Relaxed structures from a DFT study of Rh on Ga's site in GaN (P63mc)

They can include metastable forms and reference structures, such as a clean host or a free molecule. Learned potentials proposed many of the starting structures, and made any amorphous part.

A periodic cell (Ga149N150Rh, charge +1, net moment 1 μB), relaxed in HSE06:
300
Lattice="15.9242 0 0 -7.9621 13.7908 0 0 0 15.534" pbc="T T T"
Ga 3.183 1.84 0.002
Ga 6.367 1.838 0.003
Ga -1.595 4.597 -0.001
Ga -3.186 7.353 -0.001
Ga 3.184 7.357 -0.001
Ga 6.37 7.357 -0.001
Ga 1.593 10.113 -0.001
Ga 7.962 10.114 -0.001
Ga -3.185 12.87 0.002
Ga 3.186 12.872 -0.001
Ga 6.37 12.872 -0.001
N 1.59 4.599 1.95
N -1.592 10.111 1.95
N -0.001 1.84 1.952
N 3.185 1.84 1.96
N 6.364 1.836 1.963
N 9.552 1.838 1.952
N 12.738 1.839 1.952
N -1.595 4.597 1.952
N 4.777 4.599 1.951
N 7.959 4.596 1.952
N 11.144 4.596 1.952
N -3.187 7.354 1.952
N -0.002 7.355 1.951
N 3.185 7.357 1.951
N 6.37 7.357 1.952
N 9.553 7.354 1.952
N -4.777 10.113 1.952
N 1.593 10.113 1.951
N 4.779 10.115 1.952
N 7.963 10.115 1.953
N -6.368 12.873 1.954
N -3.184 12.871 1.96
N 0.001 12.871 1.951
N 3.186 12.872 1.952
N 6.371 12.872 1.953
Ga 1.587 0.92 2.584
Ga 4.771 0.917 2.589
Ga 7.964 0.916 2.582
Ga 11.147 0.919 2.585
Ga 14.329 0.92 2.585
Ga -0.003 3.68 2.585
Ga 3.182 3.687 2.579
Ga 6.367 3.682 2.582
Ga 9.553 3.677 2.585
Ga 12.737 3.678 2.586
Ga -1.594 6.436 2.586
Ga 1.592 6.439 2.584
Ga 4.777 6.441 2.585
Ga 7.961 6.437 2.585
Ga 11.146 6.435 2.586
Ga -3.185 9.191 2.585
Ga 0.002 9.192 2.584
Ga 3.187 9.196 2.586
Ga 6.37 9.196 2.586
Ga 9.553 9.192 2.585
Ga -4.78 11.948 2.584
Ga -1.586 11.946 2.579
Ga 1.596 11.95 2.585
Ga 4.779 11.952 2.586
Ga 7.962 11.952 2.587
N 1.589 0.923 4.546
N 7.959 0.915 4.545
N 11.144 0.919 4.541
N 14.329 0.921 4.54
N -0.002 3.681 4.54
N 3.182 3.692 4.536
N 6.364 3.678 4.545
N 9.55 3.675 4.541
N 12.736 3.678 4.54
N -1.593 6.436 4.54
N 1.593 6.441 4.537
N 4.778 6.44 4.539
N 7.96 6.434 4.541
N 11.145 6.434 4.54
N -3.184 9.192 4.54
N 0.005 9.192 4.537
N 3.188 9.196 4.539
N 6.373 9.197 4.54
N 9.554 9.192 4.54
N -4.777 11.948 4.546
N -1.582 11.943 4.536
N 1.596 11.951 4.539
N 4.781 11.954 4.54
N 7.967 11.956 4.543
N 4.766 0.913 4.576
Ga 6.373 1.841 5.139
Ga -0.01 1.845 5.172
Ga 9.556 1.839 5.172
Ga 12.736 1.84 5.173
Ga 3.163 1.865 5.15
Ga -1.597 4.598 5.175
Ga 1.583 4.609 5.173
Ga 4.773 4.609 5.174
Ga 7.962 4.599 5.172
Ga 11.144 4.596 5.175
Ga -3.186 7.351 5.175
Ga -0.001 7.355 5.172
Ga 3.184 7.36 5.174
Ga 6.371 7.36 5.174
Ga 9.554 7.353 5.173
Ga -4.778 10.103 5.172
Ga -1.587 10.1 5.173
Ga 1.596 10.111 5.174
Ga 4.78 10.115 5.175
Ga 7.964 10.115 5.175
Ga -3.174 12.84 5.151
Ga -6.368 12.873 5.176
Ga 0.008 12.863 5.174
Ga 3.189 12.871 5.174
Ga 6.371 12.873 5.175
N -0.008 1.847 7.128
N 6.36 1.834 7.136
N 9.54 1.836 7.129
N 12.733 1.84 7.128
N 3.131 1.933 7.134
N -1.6 4.597 7.129
N 1.574 4.621 7.127
N 4.772 4.614 7.13
N 7.952 4.587 7.129
N 11.138 4.592 7.129
N -3.189 7.349 7.129
N 9.552 7.35 7.128
N -0.004 7.353 7.126
N 3.184 7.361 7.129
N 6.373 7.361 7.128
N -4.775 10.103 7.128
N -1.581 10.086 7.127
N 1.596 10.111 7.129
N 4.782 10.117 7.129
N 7.969 10.118 7.129
N -3.131 12.777 7.134
N -6.352 12.882 7.134
N 0.011 12.859 7.13
N 3.191 12.872 7.128
N 6.377 12.875 7.129
Rh 4.736 0.896 7.685
Ga 1.556 0.922 7.781
Ga 7.982 0.888 7.781
Ga 11.146 0.917 7.766
Ga 14.322 0.921 7.767
Ga -0.009 3.688 7.768
Ga 6.352 3.712 7.781
Ga 9.55 3.676 7.769
Ga 12.733 3.678 7.766
Ga 3.166 3.756 7.787
Ga -1.596 6.434 7.765
Ga 7.959 6.437 7.766
Ga 11.144 6.431 7.766
Ga 1.586 6.454 7.768
Ga 4.779 6.457 7.768
Ga -3.181 9.182 7.768
Ga 0.012 9.18 7.768
Ga 3.191 9.198 7.766
Ga 6.374 9.2 7.766
Ga 9.55 9.185 7.767
Ga -4.794 11.92 7.781
Ga -1.535 11.898 7.787
Ga 1.611 11.943 7.768
Ga 4.784 11.953 7.766
Ga 7.964 11.954 7.766
N 1.585 0.921 9.721
N 4.763 0.912 9.661
N 7.96 0.912 9.72
N 11.143 0.919 9.718
N 14.329 0.921 9.718
N -0.002 3.68 9.72
N 3.18 3.696 9.727
N 6.362 3.68 9.72
N 9.549 3.675 9.719
N 12.736 3.677 9.718
N -1.593 6.436 9.718
N 1.592 6.441 9.72
N 4.778 6.44 9.719
N 7.959 6.434 9.718
N 11.144 6.433 9.718
N -3.184 9.191 9.72
N 0.004 9.191 9.72
N 3.188 9.196 9.718
N 6.372 9.196 9.718
N 9.554 9.191 9.718
N -4.78 11.945 9.721
N -1.58 11.939 9.727
N 1.596 11.951 9.719
N 4.78 11.954 9.718
N 7.966 11.955 9.718
Ga 6.385 1.848 10.344
Ga 3.157 1.862 10.346
Ga -3.179 12.836 10.346
Ga -0.012 1.845 10.361
Ga 9.558 1.839 10.359
Ga 12.736 1.84 10.356
Ga -1.598 4.598 10.356
Ga 1.58 4.609 10.365
Ga 4.775 4.61 10.367
Ga 7.964 4.601 10.359
Ga 11.145 4.596 10.356
Ga -3.187 7.35 10.356
Ga -0.002 7.354 10.359
Ga 3.184 7.36 10.358
Ga 6.371 7.36 10.357
Ga 9.553 7.352 10.356
Ga -4.779 10.1 10.361
Ga -1.588 10.097 10.365
Ga 1.596 10.111 10.358
Ga 4.78 10.115 10.356
Ga 7.963 10.114 10.356
Ga -6.373 12.87 10.363
Ga 0.009 12.864 10.367
Ga 3.189 12.871 10.357
Ga 6.37 12.872 10.356
N 0 1.84 12.31
N 3.189 1.838 12.292
N 6.36 1.834 12.29
N 9.55 1.838 12.309
N 12.737 1.838 12.308
N -1.595 4.597 12.308
N 1.59 4.598 12.313
N 4.776 4.599 12.313
N 7.958 4.595 12.309
N 11.144 4.596 12.308
N -3.187 7.354 12.308
N -0.002 7.355 12.31
N 3.184 7.356 12.309
N 6.37 7.356 12.308
N 9.553 7.354 12.308
N -4.777 10.113 12.31
N -1.593 10.111 12.313
N 1.593 10.113 12.309
N 4.778 10.114 12.308
N 7.963 10.115 12.308
N -6.368 12.873 12.309
N -3.184 12.876 12.292
N 0.001 12.87 12.313
N 3.185 12.872 12.308
N 6.371 12.873 12.308
Ga 1.59 0.92 12.943
Ga 4.775 0.918 12.946
Ga 7.96 0.918 12.944
Ga 11.146 0.919 12.946
Ga 14.329 0.919 12.946
Ga -0.004 3.679 12.947
Ga 3.183 3.681 12.945
Ga 6.367 3.677 12.944
Ga 9.553 3.677 12.946
Ga 12.737 3.677 12.945
Ga -1.594 6.435 12.945
Ga 1.592 6.439 12.947
Ga 4.777 6.441 12.947
Ga 7.96 6.436 12.946
Ga 11.145 6.434 12.945
Ga -3.186 9.19 12.947
Ga 0.002 9.192 12.947
Ga 3.186 9.195 12.945
Ga 6.37 9.196 12.945
Ga 9.553 9.193 12.946
Ga -1.591 11.95 12.945
Ga -4.778 11.951 12.943
Ga 1.596 11.95 12.947
Ga 4.779 11.952 12.945
Ga 7.961 11.952 12.946
N 1.594 0.921 14.896
N 4.775 0.919 14.897
N 7.957 0.921 14.896
N 11.145 0.92 14.897
N 14.331 0.92 14.898
N -0.002 3.678 14.898
N 3.184 3.676 14.897
N 6.368 3.673 14.896
N 9.552 3.677 14.898
N 12.737 3.677 14.897
N -1.594 6.436 14.897
N 1.592 6.437 14.898
N 4.777 6.436 14.898
N 7.961 6.435 14.897
N 11.145 6.435 14.897
N -3.186 9.193 14.898
N 0 9.194 14.898
N 3.186 9.195 14.897
N 6.371 9.195 14.897
N 9.554 9.194 14.898
N -4.775 11.953 14.896
N -1.595 11.953 14.897
N 1.593 11.952 14.898
N 4.778 11.953 14.897
N 7.963 11.953 14.898
Ga -0.002 1.84 15.532
Ga 9.553 1.839 15.531
Ga 12.738 1.839 15.532
Ga 1.589 4.599 15.53
Ga 4.776 4.599 15.529
Ga 7.961 4.597 15.531
Ga 11.146 4.597 15.532
Ga -0.002 7.355 15.532
Ga 9.554 7.354 15.532
Ga -4.778 10.112 15.532
Ga -1.593 10.111 15.53
Ga 4.778 10.114 15.532
Ga -6.37 12.872 15.531
Ga 0.001 12.871 15.529

A periodic cell (Ga149N150Rh, net moment 2 μB), relaxed in HSE06:
300
Lattice="15.9242 0 0 -7.9621 13.7908 0 0 0 15.534" pbc="T T T"
Ga 3.219 1.842 0.004
Ga 6.38 1.84 0
Ga 9.543 1.84 0
Ga 12.704 1.843 0.004
Ga -1.614 4.624 0.004
Ga 1.612 4.624 0.004
Ga 4.782 4.6 -0.002
Ga 7.961 4.599 -0.001
Ga 11.141 4.6 -0.001
Ga -3.192 7.363 0
Ga 3.191 7.363 0
Ga 6.371 7.354 -0.001
Ga 9.552 7.354 -0.001
Ga -4.774 10.103 0
Ga 4.773 10.103 0
Ga 7.961 10.107 -0.001
Ga -6.356 12.84 0.004
Ga 6.355 12.84 0.004
N -0.001 1.838 1.935
N 3.195 1.842 1.955
N 6.372 1.84 1.954
N 9.551 1.84 1.954
N 12.728 1.842 1.955
N -1.601 4.604 1.955
N 1.599 4.604 1.955
N 4.779 4.598 1.953
N 7.961 4.598 1.953
N 11.144 4.598 1.953
N -3.188 7.357 1.954
N -0.001 7.356 1.952
N 3.187 7.357 1.954
N 6.37 7.354 1.953
N 9.553 7.354 1.953
N -4.778 10.11 1.954
N -1.594 10.113 1.952
N 1.592 10.113 1.952
N 4.776 10.11 1.954
N 7.961 10.111 1.953
N -6.368 12.861 1.955
N -3.185 12.871 1.952
N -0.001 12.872 1.952
N 3.183 12.871 1.952
N 6.366 12.861 1.955
Ga 1.608 0.91 2.57
Ga 4.783 0.918 2.59
Ga 7.961 0.919 2.59
Ga 11.14 0.918 2.59
Ga 14.314 0.91 2.571
Ga -0.001 3.696 2.57
Ga 3.187 3.679 2.59
Ga 6.37 3.678 2.589
Ga 9.553 3.678 2.589
Ga 12.735 3.679 2.59
Ga -1.595 6.442 2.59
Ga 1.594 6.442 2.59
Ga 4.778 6.436 2.589
Ga 7.961 6.435 2.589
Ga 11.145 6.436 2.589
Ga -3.185 9.194 2.59
Ga -0.001 9.195 2.587
Ga 3.184 9.194 2.59
Ga 6.369 9.192 2.589
Ga 9.554 9.192 2.589
Ga -4.773 11.947 2.59
Ga 4.772 11.947 2.59
Ga 7.961 11.948 2.59
Ga -1.592 11.951 2.587
Ga 1.591 11.951 2.587
N 1.589 0.921 4.528
N 4.777 0.919 4.543
N 7.961 0.919 4.543
N 11.146 0.919 4.543
N 14.334 0.921 4.528
N -0.001 3.674 4.528
N 3.185 3.678 4.543
N 6.369 3.677 4.542
N 9.554 3.677 4.542
N 12.738 3.678 4.543
N -1.593 6.436 4.543
N 1.591 6.436 4.543
N 4.777 6.436 4.542
N 7.961 6.435 4.542
N 11.146 6.436 4.542
N -3.185 9.194 4.543
N -0.001 9.194 4.541
N 3.184 9.194 4.543
N 6.369 9.193 4.542
N 9.554 9.193 4.542
N -4.777 11.952 4.543
N -1.593 11.952 4.541
N 1.591 11.952 4.541
N 4.776 11.952 4.543
N 7.961 11.951 4.543
Ga -0.001 1.839 5.172
Ga 3.183 1.838 5.174
Ga 6.369 1.839 5.178
Ga 9.553 1.839 5.178
Ga 12.74 1.838 5.174
Ga -1.592 4.596 5.174
Ga 1.591 4.596 5.174
Ga 4.777 4.597 5.177
Ga 7.961 4.597 5.177
Ga 11.145 4.597 5.177
Ga -3.186 7.355 5.178
Ga -0.001 7.356 5.178
Ga 3.185 7.355 5.178
Ga 6.369 7.355 5.177
Ga 9.554 7.355 5.177
Ga -4.778 10.112 5.178
Ga -1.593 10.113 5.177
Ga 1.591 10.113 5.177
Ga 4.777 10.112 5.178
Ga 7.961 10.112 5.177
Ga -6.37 12.872 5.174
Ga -3.184 12.87 5.178
Ga -0.001 12.871 5.177
Ga 3.183 12.87 5.178
Ga 6.369 12.872 5.174
N -0.001 1.839 7.127
N 3.182 1.837 7.129
N 6.369 1.839 7.13
N 9.554 1.839 7.13
N 12.741 1.837 7.129
N -1.591 4.595 7.129
N 1.589 4.595 7.129
N 4.777 4.597 7.13
N 7.961 4.597 7.13
N 11.146 4.597 7.13
N -3.186 7.355 7.13
N -0.001 7.355 7.13
N 3.184 7.355 7.13
N 6.369 7.355 7.13
N 9.554 7.355 7.13
N -4.778 10.113 7.13
N -1.593 10.113 7.13
N 1.591 10.113 7.13
N 4.777 10.113 7.13
N 7.961 10.113 7.13
N -6.37 12.874 7.129
N -3.185 12.871 7.13
N -0.001 12.871 7.13
N 3.184 12.871 7.13
N 6.369 12.874 7.129
Ga 1.59 0.92 7.77
Ga 4.776 0.919 7.764
Ga 7.961 0.919 7.765
Ga 11.146 0.919 7.764
Ga 14.333 0.92 7.77
Ga -0.001 3.675 7.77
Ga 3.184 3.677 7.763
Ga 6.369 3.677 7.766
Ga 9.554 3.677 7.766
Ga 12.739 3.677 7.763
Ga -1.593 6.435 7.764
Ga 1.591 6.435 7.764
Ga 4.777 6.435 7.766
Ga 7.961 6.435 7.766
Ga 11.146 6.435 7.766
Ga -3.185 9.194 7.765
Ga -0.001 9.194 7.766
Ga 3.184 9.194 7.765
Ga 6.369 9.193 7.766
Ga 9.554 9.193 7.766
Ga -4.778 11.952 7.764
Ga -1.593 11.952 7.766
Ga 1.592 11.952 7.766
Ga 4.776 11.952 7.764
Ga 7.961 11.952 7.763
N 1.588 0.921 9.727
N 4.777 0.919 9.717
N 7.962 0.919 9.718
N 11.146 0.919 9.717
N 14.335 0.921 9.728
N -0.001 3.673 9.728
N 3.185 3.678 9.716
N 6.369 3.678 9.718
N 9.554 3.678 9.718
N 12.738 3.678 9.716
N -1.593 6.436 9.717
N 1.592 6.436 9.717
N 4.777 6.435 9.718
N 7.961 6.435 9.719
N 11.146 6.435 9.718
N -3.185 9.194 9.718
N -0.001 9.194 9.719
N 3.184 9.194 9.718
N 6.369 9.193 9.718
N 9.554 9.193 9.718
N -4.777 11.952 9.717
N -1.593 11.952 9.719
N 1.592 11.952 9.719
N 4.776 11.952 9.717
N 7.961 11.951 9.716
Ga -0.001 1.838 10.377
Ga 3.188 1.84 10.353
Ga 6.37 1.839 10.353
Ga 9.553 1.839 10.353
Ga 12.736 1.84 10.353
Ga -1.596 4.599 10.353
Ga 1.595 4.599 10.353
Ga 4.777 4.597 10.354
Ga 7.961 4.597 10.354
Ga 11.146 4.597 10.354
Ga -3.186 7.355 10.353
Ga -0.001 7.355 10.355
Ga 3.185 7.355 10.353
Ga 6.369 7.355 10.354
Ga 9.554 7.355 10.354
Ga -4.778 10.112 10.353
Ga -1.593 10.113 10.355
Ga 1.592 10.113 10.355
Ga 4.777 10.112 10.353
Ga 7.961 10.112 10.354
Ga -6.37 12.867 10.353
Ga -3.185 12.871 10.355
Ga -0.001 12.871 10.355
Ga 3.184 12.871 10.355
Ga 6.369 12.868 10.353
N 3.193 1.842 12.303
N 6.372 1.84 12.305
N 9.551 1.84 12.305
N 12.73 1.842 12.303
N -1.6 4.602 12.303
N 1.599 4.602 12.303
N 4.778 4.598 12.307
N 7.961 4.597 12.307
N 11.145 4.598 12.307
N -3.188 7.356 12.305
N -0.001 7.355 12.308
N 3.187 7.356 12.305
N 6.37 7.355 12.307
N 9.553 7.355 12.307
N -4.778 10.11 12.305
N -1.593 10.113 12.307
N 1.592 10.113 12.307
N 4.777 10.11 12.305
N 7.961 10.111 12.307
N -6.369 12.862 12.303
N -3.185 12.871 12.308
N -0.001 12.871 12.307
N 3.184 12.871 12.308
N 6.368 12.862 12.303
N 0 1.838 12.357
Ga 1.617 0.905 12.945
Ga 4.783 0.919 12.945
Ga 7.962 0.919 12.943
Ga 11.14 0.919 12.945
Ga 14.306 0.905 12.945
Ga -0.001 3.706 12.945
Ga 3.187 3.679 12.944
Ga 6.37 3.678 12.943
Ga 9.553 3.678 12.943
Ga 12.736 3.679 12.944
Ga -1.596 6.441 12.945
Ga 1.595 6.441 12.945
Ga 4.777 6.436 12.943
Ga 7.961 6.435 12.943
Ga 11.146 6.436 12.943
Ga -3.186 9.193 12.943
Ga -0.001 9.194 12.944
Ga 3.184 9.193 12.943
Ga 6.369 9.193 12.943
Ga 9.554 9.193 12.943
Ga -4.775 11.946 12.945
Ga 4.774 11.946 12.945
Ga 7.961 11.949 12.944
Ga -1.592 11.951 12.944
Ga 1.591 11.951 12.944
N 1.716 0.848 14.887
N 14.208 0.849 14.887
N 4.804 0.917 14.896
N 7.962 0.918 14.895
N 11.119 0.917 14.896
N 3.19 3.681 14.897
N 6.372 3.679 14.897
N 9.551 3.679 14.897
N 12.733 3.681 14.898
N -0.001 3.819 14.887
N 4.779 6.437 14.897
N 7.961 6.436 14.896
N 11.144 6.438 14.897
N -1.605 6.46 14.896
N 1.604 6.46 14.896
N -3.184 9.194 14.895
N -0.001 9.197 14.897
N 3.183 9.194 14.895
N 6.369 9.191 14.897
N 9.554 9.191 14.897
N -4.762 11.929 14.896
N 4.761 11.929 14.896
N 7.961 11.945 14.898
N -1.59 11.95 14.897
N 1.589 11.95 14.897
Rh -0.001 1.838 15.478
Ga -0.001 7.358 15.531
Ga -1.593 10.113 15.532
Ga 1.591 10.113 15.532
Ga -3.182 12.869 15.531
Ga -0.001 12.871 15.532
Ga 3.181 12.869 15.531

A periodic cell (Ga149N150Rh, charge -1, net moment 3 μB), relaxed in HSE06:
300
Lattice="15.9242 0 0 -7.9621 13.7908 0 0 0 15.534" pbc="T T T"
Rh -0.001 1.839 0.009
Ga 6.376 1.839 0
Ga 9.546 1.839 0
Ga 7.961 4.598 -0.001
Ga -3.19 7.361 0
Ga 3.189 7.361 0
Ga 6.37 7.354 -0.001
Ga 9.553 7.354 0
Ga -4.775 10.106 0
Ga 4.774 10.106 0
N 3.19 1.837 1.955
N 6.372 1.84 1.955
N 9.55 1.84 1.955
N 12.733 1.837 1.955
N -1.595 4.602 1.955
N 1.593 4.602 1.955
N 4.777 4.597 1.954
N 7.961 4.598 1.954
N 11.146 4.597 1.954
N -3.188 7.357 1.955
N -0.001 7.356 1.952
N 3.187 7.357 1.955
N 6.37 7.354 1.954
N 9.553 7.354 1.954
N -4.777 10.109 1.955
N -1.593 10.113 1.953
N 1.592 10.113 1.953
N 4.776 10.109 1.955
N 7.961 10.113 1.954
N -6.366 12.867 1.955
N -3.184 12.87 1.952
N -0.001 12.871 1.953
N 3.183 12.87 1.952
N 6.365 12.867 1.955
N -0.001 1.838 2.143
Ga 1.593 0.918 2.603
Ga 4.776 0.92 2.586
Ga 7.961 0.919 2.589
Ga 11.147 0.92 2.586
Ga 14.329 0.918 2.603
Ga -0.001 3.679 2.603
Ga 3.178 3.674 2.585
Ga 6.368 3.678 2.587
Ga 9.555 3.678 2.587
Ga 12.745 3.674 2.585
Ga -1.594 6.434 2.586
Ga 1.592 6.434 2.586
Ga 4.776 6.434 2.587
Ga 7.961 6.435 2.588
Ga 11.147 6.434 2.587
Ga -3.186 9.194 2.589
Ga -0.001 9.193 2.586
Ga 3.184 9.193 2.589
Ga 6.37 9.194 2.587
Ga 9.553 9.194 2.587
Ga -4.779 11.952 2.586
Ga -1.594 11.952 2.586
Ga 1.593 11.952 2.586
Ga 4.778 11.952 2.586
Ga 7.961 11.959 2.585
N 4.782 0.918 4.542
N 7.961 0.918 4.543
N 11.141 0.918 4.542
N 3.185 3.678 4.543
N 6.37 3.678 4.542
N 9.553 3.678 4.542
N 12.738 3.678 4.543
N -1.595 6.44 4.542
N 1.594 6.44 4.542
N 4.778 6.436 4.542
N 7.961 6.435 4.542
N 11.145 6.436 4.542
N -3.185 9.194 4.543
N -0.001 9.195 4.541
N 3.183 9.194 4.543
N 6.369 9.192 4.542
N 9.554 9.192 4.542
N -4.775 11.948 4.542
N 4.773 11.948 4.542
N -1.592 11.951 4.541
N 1.591 11.951 4.541
N 7.961 11.951 4.543
N 1.609 0.909 4.569
N 14.314 0.909 4.569
N -0.001 3.697 4.569
Ga -0.001 1.839 5.155
Ga 3.188 1.838 5.182
Ga 6.37 1.838 5.176
Ga 9.553 1.838 5.176
Ga 12.735 1.838 5.182
Ga -1.595 4.601 5.182
Ga 1.593 4.601 5.182
Ga 4.776 4.596 5.175
Ga 7.961 4.597 5.177
Ga 11.147 4.596 5.175
Ga -3.186 7.356 5.176
Ga -0.001 7.355 5.175
Ga 3.184 7.356 5.176
Ga 6.369 7.355 5.177
Ga 9.554 7.355 5.177
Ga -4.777 10.112 5.176
Ga -1.593 10.113 5.176
Ga 1.591 10.113 5.176
Ga 4.776 10.112 5.176
Ga 7.961 10.114 5.175
Ga -6.368 12.868 5.182
Ga -3.185 12.871 5.175
Ga -0.001 12.871 5.176
Ga 3.184 12.871 5.175
Ga 6.366 12.868 5.182
N -0.001 1.839 7.122
N 3.189 1.84 7.135
N 6.371 1.839 7.13
N 9.552 1.839 7.13
N 12.734 1.84 7.135
N -1.597 4.6 7.135
N 1.596 4.6 7.135
N 4.78 4.598 7.128
N 7.961 4.597 7.13
N 11.143 4.598 7.128
N -3.187 7.356 7.13
N -0.001 7.357 7.129
N 3.186 7.356 7.13
N 6.369 7.355 7.13
N 9.553 7.355 7.13
N -4.778 10.111 7.13
N -1.593 10.113 7.131
N 1.591 10.113 7.131
N 4.776 10.111 7.13
N 7.961 10.109 7.128
N -6.369 12.866 7.135
N -3.184 12.87 7.129
N -0.001 12.871 7.131
N 3.182 12.87 7.129
N 6.368 12.866 7.135
Ga 1.589 0.92 7.759
Ga 4.778 0.918 7.766
Ga 7.961 0.919 7.766
Ga 11.144 0.918 7.766
Ga 14.333 0.92 7.759
Ga -0.001 3.675 7.759
Ga 3.187 3.679 7.764
Ga 6.369 3.677 7.766
Ga 9.554 3.677 7.766
Ga 12.736 3.679 7.764
Ga -1.593 6.437 7.766
Ga 1.592 6.437 7.766
Ga 4.777 6.435 7.766
Ga 7.961 6.435 7.767
Ga 11.146 6.435 7.766
Ga -3.186 9.194 7.766
Ga -0.001 9.193 7.767
Ga 3.184 9.193 7.766
Ga 6.369 9.193 7.766
Ga 9.554 9.193 7.766
Ga 7.961 11.949 7.764
Ga -4.776 11.951 7.766
Ga -1.593 11.952 7.767
Ga 1.592 11.952 7.767
Ga 4.775 11.951 7.766
N 1.592 0.919 9.712
N 4.781 0.917 9.716
N 7.961 0.919 9.719
N 11.142 0.917 9.716
N 14.33 0.919 9.712
N -0.001 3.678 9.712
N 3.188 3.68 9.712
N 6.37 3.678 9.718
N 9.553 3.678 9.718
N 12.734 3.68 9.712
N -1.593 6.44 9.716
N 1.592 6.44 9.715
N 4.777 6.436 9.718
N 7.961 6.435 9.719
N 11.146 6.436 9.718
N -3.185 9.194 9.719
N -0.001 9.194 9.72
N 3.184 9.194 9.719
N 6.369 9.193 9.718
N 9.554 9.193 9.718
N -4.774 11.949 9.716
N 4.773 11.949 9.716
N 7.961 11.947 9.712
N -1.593 11.951 9.72
N 1.591 11.951 9.72
Ga 3.186 1.84 10.347
Ga 12.737 1.84 10.347
Ga -1.595 4.598 10.347
Ga 1.594 4.598 10.347
Ga -6.371 12.869 10.347
Ga 6.369 12.869 10.347
Ga -0.001 1.839 10.357
Ga 6.369 1.838 10.356
Ga 9.554 1.838 10.356
Ga 4.776 4.596 10.357
Ga 7.961 4.596 10.356
Ga 11.147 4.596 10.357
Ga -3.185 7.355 10.356
Ga -0.001 7.354 10.358
Ga 3.184 7.355 10.356
Ga 6.369 7.355 10.356
Ga 9.554 7.355 10.356
Ga -4.778 10.113 10.356
Ga -1.593 10.113 10.357
Ga 1.592 10.113 10.357
Ga 4.776 10.113 10.356
Ga 7.961 10.113 10.357
Ga -3.186 12.872 10.358
Ga -0.001 12.871 10.357
Ga 3.185 12.872 10.358
N -0.001 1.839 12.307
N 3.195 1.845 12.288
N 6.371 1.84 12.306
N 9.551 1.839 12.306
N 12.728 1.845 12.288
N -1.604 4.603 12.288
N 1.603 4.603 12.288
N 4.78 4.598 12.308
N 7.961 4.597 12.308
N 11.143 4.598 12.308
N -3.188 7.356 12.306
N -0.001 7.354 12.309
N 3.186 7.356 12.306
N 6.369 7.355 12.308
N 9.553 7.355 12.308
N -4.778 10.11 12.306
N -1.593 10.113 12.309
N 1.592 10.113 12.309
N 4.776 10.11 12.306
N 7.961 10.109 12.308
N -6.37 12.858 12.288
N -3.186 12.871 12.309
N -0.001 12.871 12.309
N 3.185 12.871 12.309
N 6.369 12.858 12.288
Ga 1.604 0.912 12.937
Ga 4.774 0.923 12.948
Ga 7.961 0.92 12.946
Ga 11.148 0.923 12.948
Ga 14.319 0.912 12.937
Ga -0.001 3.692 12.937
Ga 3.181 3.675 12.942
Ga 6.369 3.677 12.945
Ga 9.554 3.677 12.945
Ga 12.742 3.675 12.942
Ga -1.595 6.432 12.948
Ga 1.594 6.432 12.948
Ga 4.776 6.435 12.945
Ga 7.961 6.435 12.944
Ga 11.147 6.435 12.945
Ga -3.186 9.193 12.945
Ga -0.001 9.192 12.946
Ga 3.185 9.193 12.946
Ga 6.369 9.194 12.945
Ga 9.554 9.194 12.945
Ga -4.782 11.952 12.948
Ga -1.595 11.953 12.946
Ga 1.593 11.953 12.946
Ga 4.781 11.952 12.948
Ga 7.961 11.955 12.942
N 1.736 0.836 14.836
N 14.187 0.836 14.836
N -0.001 3.844 14.836
N 4.807 0.92 14.897
N 7.961 0.919 14.897
N 11.116 0.919 14.897
N 3.189 3.68 14.895
N 6.372 3.68 14.898
N 9.551 3.68 14.898
N 12.734 3.68 14.895
N 4.78 6.437 14.898
N 7.961 6.435 14.897
N 11.143 6.437 14.898
N -1.609 6.461 14.897
N 1.607 6.461 14.897
N -3.185 9.194 14.897
N -0.001 9.197 14.898
N 3.184 9.194 14.897
N 6.37 9.19 14.898
N 9.553 9.19 14.898
N -4.763 11.925 14.897
N 4.762 11.925 14.897
N 7.961 11.946 14.895
N -1.59 11.95 14.898
N 1.589 11.95 14.898
Ga 3.194 1.831 15.529
Ga 12.729 1.831 15.529
Ga -1.592 4.608 15.529
Ga 1.59 4.608 15.529
Ga 4.774 4.595 15.532
Ga 11.149 4.595 15.532
Ga -0.001 7.352 15.528
Ga -1.594 10.113 15.532
Ga 1.592 10.113 15.532
Ga 7.961 10.116 15.532
Ga -6.359 12.866 15.529
Ga -3.188 12.872 15.528
Ga -0.001 12.872 15.532
Ga 3.186 12.872 15.528
Ga 6.358 12.866 15.529
